Relaxed structures: Fm-3m Rb2Se(111) on Fd-3m Si(110)

4 cells of Rb2Se(111) on 5 of Si(110), with [10-1] along [001]; the film is strained by −1.9% and −3.9% in the plane and +2.9% along its normal. The learned potential PET-MAD placed the film on the substrate, for up to three pairs of terminations. DFT then relaxed up to 6 Å on each side of the interface, with the rest of the substrate held and the rest of the film rigid, and the same atoms of each slab alone.

The interface (10 H, 32 Rb, 16 Se and 120 Si atoms), relaxed in r2SCAN+rVV10:
178
Lattice="0 5.431 0 -19.2015 0 0 0 0 56" pbc="T T F"
H -19.193 2.223 6.841
H -15.353 2.223 6.841
H -11.513 2.223 6.841
H -7.673 2.223 6.841
H -3.832 2.223 6.841
H -17.27 4.58 6.841
H -13.43 4.58 6.841
H -9.589 4.58 6.841
H -5.749 4.58 6.841
H -1.909 4.58 6.841
Si -17.274 0.02 8.057
Si -13.434 0.02 8.057
Si -9.593 0.02 8.057
Si -5.753 0.02 8.057
Si -1.913 0.02 8.057
Si -19.193 1.355 8.058
Si -15.353 1.355 8.058
Si -11.513 1.355 8.058
Si -7.672 1.355 8.058
Si -3.832 1.355 8.058
Si -19.196 2.723 9.957
Si -15.355 2.723 9.957
Si -11.515 2.723 9.957
Si -7.675 2.723 9.957
Si -3.834 2.723 9.957
Si -17.275 4.077 9.956
Si -13.434 4.077 9.956
Si -9.594 4.077 9.956
Si -5.754 4.077 9.956
Si -1.913 4.077 9.956
Si -17.279 0.004 11.871
Si -13.439 0.004 11.871
Si -9.598 0.004 11.871
Si -5.758 0.004 11.871
Si -1.918 0.004 11.871
Si -19.198 1.359 11.87
Si -15.357 1.359 11.87
Si -11.517 1.359 11.87
Si -7.677 1.359 11.87
Si -3.836 1.359 11.87
Si -15.361 2.716 13.784
Si -11.521 2.716 13.784
Si -7.681 2.716 13.784
Si -3.84 2.716 13.784
Si 0 2.716 13.784
Si -17.281 4.073 13.784
Si -13.441 4.073 13.784
Si -9.601 4.073 13.784
Si -5.76 4.073 13.784
Si -1.92 4.073 13.784
Si -17.281 0 15.705
Si -13.441 0 15.705
Si -9.601 0 15.705
Si -5.76 0 15.705
Si -1.92 0 15.705
Si -15.361 1.358 15.705
Si -11.521 1.358 15.705
Si -7.681 1.358 15.705
Si -3.84 1.358 15.705
Si 0 1.358 15.705
Si -15.361 2.716 17.625
Si -11.521 2.716 17.625
Si -7.681 2.716 17.625
Si -3.84 2.716 17.625
Si 0 2.716 17.625
Si -17.281 4.073 17.625
Si -13.441 4.073 17.625
Si -9.601 4.073 17.625
Si -5.76 4.073 17.625
Si -1.92 4.073 17.625
Si -17.281 0 19.545
Si -13.441 0 19.545
Si -9.601 0 19.545
Si -5.76 0 19.545
Si -1.92 0 19.545
Si -15.361 1.358 19.545
Si -11.521 1.358 19.545
Si -7.681 1.358 19.545
Si -3.84 1.358 19.545
Si 0 1.358 19.545
Si -15.361 2.716 21.465
Si -11.521 2.716 21.465
Si -7.681 2.716 21.465
Si -3.84 2.716 21.465
Si 0 2.716 21.465
Si -17.281 4.073 21.465
Si -13.441 4.073 21.465
Si -9.601 4.073 21.465
Si -5.76 4.073 21.465
Si -1.92 4.073 21.465
Si -17.281 0 23.385
Si -13.441 0 23.385
Si -9.601 0 23.385
Si -5.76 0 23.385
Si -1.92 0 23.385
Si -15.361 1.358 23.385
Si -11.521 1.358 23.385
Si -7.681 1.358 23.385
Si -3.84 1.358 23.385
Si 0 1.358 23.385
Si -19.196 2.687 25.337
Si -15.363 2.731 25.313
Si -11.525 2.709 25.308
Si -7.679 2.693 25.326
Si -3.833 2.715 25.323
Si -9.597 4.047 25.307
Si -17.286 4.073 25.297
Si -13.443 4.095 25.331
Si -5.757 4.074 25.318
Si -1.911 4.066 25.3
Si -17.254 0.02 27.223
Si -1.933 0.016 27.224
Si -13.477 0.083 27.249
Si -5.728 0.063 27.225
Si -11.471 1.31 27.224
Si -19.199 1.349 27.289
Si -7.727 1.295 27.255
Si -3.818 1.431 27.297
Si -15.388 1.459 27.285
Si -9.613 5.302 27.29
Si -11.361 3.12 28.683
Si -17.213 3.627 28.652
Si -1.889 3.644 28.669
Si -5.621 3.688 28.668
Si -7.757 2.922 28.923
Si -13.514 3.851 28.869
Si -19.147 2.541 29.344
Si -15.341 2.481 29.447
Si -3.779 2.501 29.44
Si -9.548 4.342 29.491
Rb -11.121 1.955 32.038
Rb -6.279 4.903 32.027
Rb -15.977 4.955 32.058
Rb -1.592 2.009 32.341
Se -7.931 2.14 33.407
Se -12.751 4.747 33.43
Se -17.541 2.168 33.567
Se -3.177 4.752 33.591
Rb -9.551 4.82 34.617
Rb -14.353 2.073 34.654
Rb -4.803 2.066 34.708
Rb -19.159 4.847 34.722
Rb -17.52 2.096 36.975
Rb -7.919 2.096 36.975
Rb -12.719 4.811 36.975
Rb -3.118 4.811 36.975
Se -14.334 2.099 38.207
Se -4.733 2.099 38.207
Se -19.134 4.814 38.207
Se -9.533 4.814 38.207
Rb -11.154 2.096 39.443
Rb -1.553 2.096 39.443
Rb -15.954 4.811 39.443
Rb -6.354 4.811 39.443
Rb -14.319 2.096 41.723
Rb -4.718 2.096 41.723
Rb -19.12 4.811 41.723
Rb -9.519 4.811 41.723
Se -11.133 2.099 42.956
Se -1.532 2.099 42.956
Se -15.934 4.814 42.956
Se -6.333 4.814 42.956
Rb -17.555 2.096 44.191
Rb -7.954 2.096 44.191
Rb -12.754 4.811 44.191
Rb -3.153 4.811 44.191
Rb -11.111 2.1 46.445
Rb -1.51 2.1 46.445
Rb -15.912 4.816 46.445
Rb -6.311 4.816 46.445
Se -17.528 2.107 47.733
Se -7.927 2.107 47.733
Se -12.728 4.823 47.733
Se -3.127 4.823 47.733
Rb -14.34 2.104 49.029
Rb -4.739 2.104 49.029
Rb -19.14 4.82 49.029
Rb -9.54 4.82 49.029

The strained slab of Fm-3m Rb2Se(111) alone (32 Rb and 16 Se atoms), relaxed in r2SCAN+rVV10:
48
Lattice="0 5.431 0 -19.2015 0 0 0 0 30.24" pbc="T T F"
Rb -11.098 2.11 6.742
Rb -1.498 2.11 6.742
Rb -15.899 4.825 6.742
Rb -6.298 4.825 6.742
Se -17.51 2.11 7.983
Se -7.91 2.11 7.983
Se -12.71 4.825 7.983
Se -3.109 4.825 7.983
Rb -14.325 2.11 9.257
Rb -4.724 2.11 9.257
Rb -19.125 4.825 9.257
Rb -9.524 4.825 9.257
Rb -17.478 2.11 11.515
Rb -7.878 2.11 11.515
Rb -12.678 4.826 11.515
Rb -3.077 4.826 11.515
Se -14.292 2.113 12.747
Se -4.692 2.113 12.747
Se -19.093 4.828 12.747
Se -9.492 4.828 12.747
Rb -11.113 2.11 13.982
Rb -1.512 2.11 13.982
Rb -15.913 4.826 13.982
Rb -6.312 4.826 13.982
Rb -14.278 2.11 16.263
Rb -4.677 2.11 16.263
Rb -19.078 4.826 16.263
Rb -9.478 4.826 16.263
Se -11.092 2.113 17.495
Se -1.491 2.113 17.495
Se -15.892 4.828 17.495
Se -6.292 4.828 17.495
Rb -17.513 2.11 18.731
Rb -7.912 2.11 18.731
Rb -12.713 4.826 18.731
Rb -3.112 4.826 18.731
Rb -11.07 2.115 20.985
Rb -1.469 2.115 20.985
Rb -15.87 4.83 20.985
Rb -6.27 4.83 20.985
Se -17.487 2.122 22.273
Se -7.886 2.122 22.273
Se -12.687 4.837 22.273
Se -3.086 4.837 22.273
Rb -14.299 2.119 23.569
Rb -4.698 2.119 23.569
Rb -19.099 4.834 23.569
Rb -9.498 4.834 23.569
